Relaxed surfaces of Y2Al8Fe9 (R-3m)

Miller indices refer to the conventional cell with roughly a = 8.7 Å, c = 12.7 Å. A slab's termination, or an adsorbate's site, needn't be the most stable one. Unless it was free, the lattice is the bulk crystal's, which may come from another functional.

A (0001) slab (16 Al, 18 Fe and 4 Y atoms, net moment 34.5 μB), relaxed in RPBE with the first 19 atoms held:
38
Lattice="8.8151 0 0 -4.4076 7.6341 0 0 0 22.5441" pbc="T T F"
Y 4.408 2.545 9.971
Al -1.388 2.685 10.329
Al 1.388 2.685 10.329
Al -2.777 5.089 10.329
Al 2.777 5.089 10.329
Al -1.388 7.494 10.329
Al 1.388 7.494 10.329
Y 0 0 10.686
Al 0 5.089 11.858
Fe 4.408 0 12.433
Fe 2.209 1.275 12.387
Fe 6.606 1.275 12.387
Fe -2.204 3.817 12.433
Fe 2.204 3.817 12.433
Fe 4.408 5.084 12.387
Fe 0 2.55 12.478
Fe -2.199 6.359 12.478
Fe 2.199 6.359 12.478
Al 4.408 2.545 13.007
Al 0 0 7.506
Fe 4.408 0.02 8.18
Fe 2.222 3.807 8.18
Fe 6.594 3.807 8.18
Fe 2.126 1.227 8.32
Fe 6.689 1.227 8.32
Fe 0 2.482 8.255
Fe 4.408 5.179 8.32
Fe -2.258 6.393 8.255
Fe 2.258 6.393 8.255
Al 0 5.089 8.363
Y 0 0 14.133
Al 3.027 0.147 14.535
Al 5.788 0.147 14.535
Al 1.641 2.548 14.535
Al 7.174 2.548 14.535
Al 3.021 4.939 14.535
Al 5.794 4.939 14.535
Y 0 5.089 14.785

A (0001) slab (16 Al, 18 Fe and 4 Y atoms, net moment 34.5 μB), relaxed in RPBE with the first 19 atoms held:
38
Lattice="8.8151 0 0 -4.4076 7.6341 0 0 0 22.5441" pbc="T T F"
Y 0 5.089 6.509
Al 3.027 0.147 6.759
Al 5.788 0.147 6.759
Al 1.641 2.548 6.759
Al 7.174 2.548 6.759
Al 3.021 4.939 6.759
Al 5.794 4.939 6.759
Y 0 0 7.161
Al 4.408 2.545 8.287
Fe 0 2.55 8.816
Fe -2.199 6.359 8.816
Fe 2.199 6.359 8.816
Fe 4.408 0 8.861
Fe 2.209 1.275 8.907
Fe 6.606 1.275 8.907
Fe -2.204 3.817 8.861
Fe 2.204 3.817 8.861
Fe 4.408 5.084 8.907
Al 0 5.089 9.436
Y 0 0 10.672
Al -1.381 2.706 10.934
Al 1.381 2.706 10.934
Al -2.755 5.085 10.934
Al 2.755 5.085 10.934
Al -1.374 7.477 10.934
Al 1.374 7.477 10.934
Y 4.408 2.545 11.324
Fe 2.121 1.224 12.944
Fe 6.694 1.224 12.944
Al 0 5.089 12.905
Fe 4.408 5.185 12.944
Fe 0 2.48 13.018
Fe -2.26 6.394 13.018
Fe 2.26 6.394 13.018
Fe 4.408 0.021 13.092
Fe 2.222 3.806 13.092
Fe 6.593 3.806 13.092
Al 0 0 13.805

A (0001) slab with N added as an adsorbate (16 Al, 18 Fe, 1 N and 4 Y atoms, net moment 33.1 μB), relaxed in RPBE with the first 19 atoms held:
39
Lattice="8.8151 0 0 -4.4076 7.6341 0 0 0 22.5441" pbc="T T F"
Y 0 5.089 6.509
Al 3.027 0.147 6.759
Al 5.788 0.147 6.759
Al 1.641 2.548 6.759
Al 7.174 2.548 6.759
Al 3.021 4.939 6.759
Al 5.794 4.939 6.759
Y 0 0 7.161
Al 4.408 2.545 8.287
Fe 0 2.55 8.816
Fe -2.199 6.359 8.816
Fe 2.199 6.359 8.816
Fe 4.408 0 8.861
Fe 2.209 1.275 8.907
Fe 6.606 1.275 8.907
Fe -2.204 3.817 8.861
Fe 2.204 3.817 8.861
Fe 4.408 5.084 8.907
Al 0 5.089 9.436
Y 8.808 0.005 10.655
Al 1.367 2.707 10.939
Al -2.754 5.081 10.935
Al 2.755 5.079 10.932
Al -1.376 7.474 10.928
Al 1.371 7.47 10.932
Al -1.379 2.708 10.961
Y 4.41 2.54 11.327
Al -0.017 5.102 12.708
Fe 2.109 1.227 12.93
Fe 4.414 5.151 12.947
Fe 6.622 1.183 12.985
Fe -2.264 6.405 13.022
Fe 2.248 6.374 13.019
Fe 4.404 0.023 13.077
Fe 0.016 2.517 13.101
Fe 2.201 3.797 13.081
Fe 6.581 3.85 13.104
Al 4.409 7.589 13.741
N 7.252 2.484 14.012

A (0001) slab with N added as an adsorbate (16 Al, 18 Fe, 1 N and 4 Y atoms, net moment 34.8 μB), relaxed in RPBE with the first 19 atoms held:
39
Lattice="8.8151 0 0 -4.4076 7.6341 0 0 0 22.5441" pbc="T T F"
Al 0 0 6.256
Fe 4.408 0.02 6.93
Fe 2.222 3.807 6.93
Fe 6.594 3.807 6.93
Fe 0 2.482 7.005
Fe -2.258 6.393 7.005
Fe 2.258 6.393 7.005
Fe 2.126 1.227 7.07
Fe 6.689 1.227 7.07
Al 0 5.089 7.113
Fe 4.408 5.179 7.07
Y 4.408 2.545 8.721
Al -1.388 2.685 9.079
Al 1.388 2.685 9.079
Al -2.777 5.089 9.079
Al 2.777 5.089 9.079
Al -1.388 7.494 9.079
Al 1.388 7.494 9.079
Y 0 0 9.436
Al 0.004 5.087 10.42
Fe 2.219 1.303 11.103
Fe 6.618 1.269 11.113
Fe -2.197 3.807 11.148
Fe 2.194 3.823 11.138
Fe 4.389 5.061 11.103
Fe 0.012 7.633 11.148
Fe -0.001 2.556 11.195
Fe 2.193 6.356 11.195
Fe -2.167 6.341 11.324
Al 4.412 2.542 11.742
Y -4.271 7.555 12.935
Al 5.861 0.124 13.259
Al 3.121 0.367 13.301
Al 7.231 2.496 13.259
Al 1.566 2.619 13.258
Al 5.65 4.748 13.301
Al 2.922 4.968 13.258
Y -0.193 5.201 13.37
N -2.228 6.376 13.51

A (0001) slab with N added as an adsorbate (16 Al, 18 Fe, 1 N and 4 Y atoms, net moment 33.6 μB), relaxed in RPBE with the first 19 atoms held:
39
Lattice="8.8151 0 0 -4.4076 7.6341 0 0 0 22.5441" pbc="T T F"
Y 0 5.089 6.509
Al 3.027 0.147 6.759
Al 5.788 0.147 6.759
Al 1.641 2.548 6.759
Al 7.174 2.548 6.759
Al 3.021 4.939 6.759
Al 5.794 4.939 6.759
Y 0 0 7.161
Al 4.408 2.545 8.287
Fe 0 2.55 8.816
Fe -2.199 6.359 8.816
Fe 2.199 6.359 8.816
Fe 4.408 0 8.861
Fe 2.209 1.275 8.907
Fe 6.606 1.275 8.907
Fe -2.204 3.817 8.861
Fe 2.204 3.817 8.861
Fe 4.408 5.084 8.907
Al 0 5.089 9.436
Y 0 0.025 10.657
Al -2.77 5.101 10.937
Al 2.769 5.102 10.937
Al -1.372 7.451 10.926
Al 1.371 7.451 10.927
Al -1.378 2.735 10.963
Al 1.376 2.736 10.963
Y 4.407 2.512 11.27
Fe 2.117 1.191 12.929
Fe 6.694 1.191 12.932
Fe 4.407 5.294 12.907
Fe -0.001 2.419 13.045
Al -0.002 4.948 13.016
Fe -2.254 6.381 13.03
Fe 2.25 6.38 13.032
Fe 2.449 3.704 13.119
Fe 6.364 3.705 13.117
Fe -0.002 7.53 13.064
N 4.406 3.605 13.378
Al -0.001 0.004 13.786

A (0001) slab (16 Al, 18 Fe and 4 Y atoms, net moment 34.9 μB), relaxed in RPBE with the first 19 atoms held:
38
Lattice="8.8151 0 0 -4.4076 7.6341 0 0 0 22.5441" pbc="T T F"
Al 0 0 6.256
Fe 4.408 0.02 6.93
Fe 2.222 3.807 6.93
Fe 6.594 3.807 6.93
Fe 0 2.482 7.005
Fe -2.258 6.393 7.005
Fe 2.258 6.393 7.005
Fe 2.126 1.227 7.07
Fe 6.689 1.227 7.07
Al 0 5.089 7.113
Fe 4.408 5.179 7.07
Y 4.408 2.545 8.721
Al -1.388 2.685 9.079
Al 1.388 2.685 9.079
Al -2.777 5.089 9.079
Al 2.777 5.089 9.079
Al -1.388 7.494 9.079
Al 1.388 7.494 9.079
Y 0 0 9.436
Al 0 5.089 10.416
Fe 2.214 1.278 11.12
Fe 6.601 1.278 11.12
Fe 4.408 5.077 11.12
Fe 0 2.563 11.215
Fe -2.193 3.823 11.154
Fe 2.192 3.824 11.153
Fe -2.187 6.352 11.216
Fe 2.187 6.353 11.215
Fe 0 7.621 11.154
Al 4.407 2.545 11.787
Y 0 0 12.869
Al 3.03 0.156 13.266
Al 5.786 0.155 13.267
Al 1.649 2.547 13.266
Al 7.166 2.546 13.267
Al 3.027 4.933 13.266
Al 5.788 4.932 13.266
Y 0 5.089 13.374
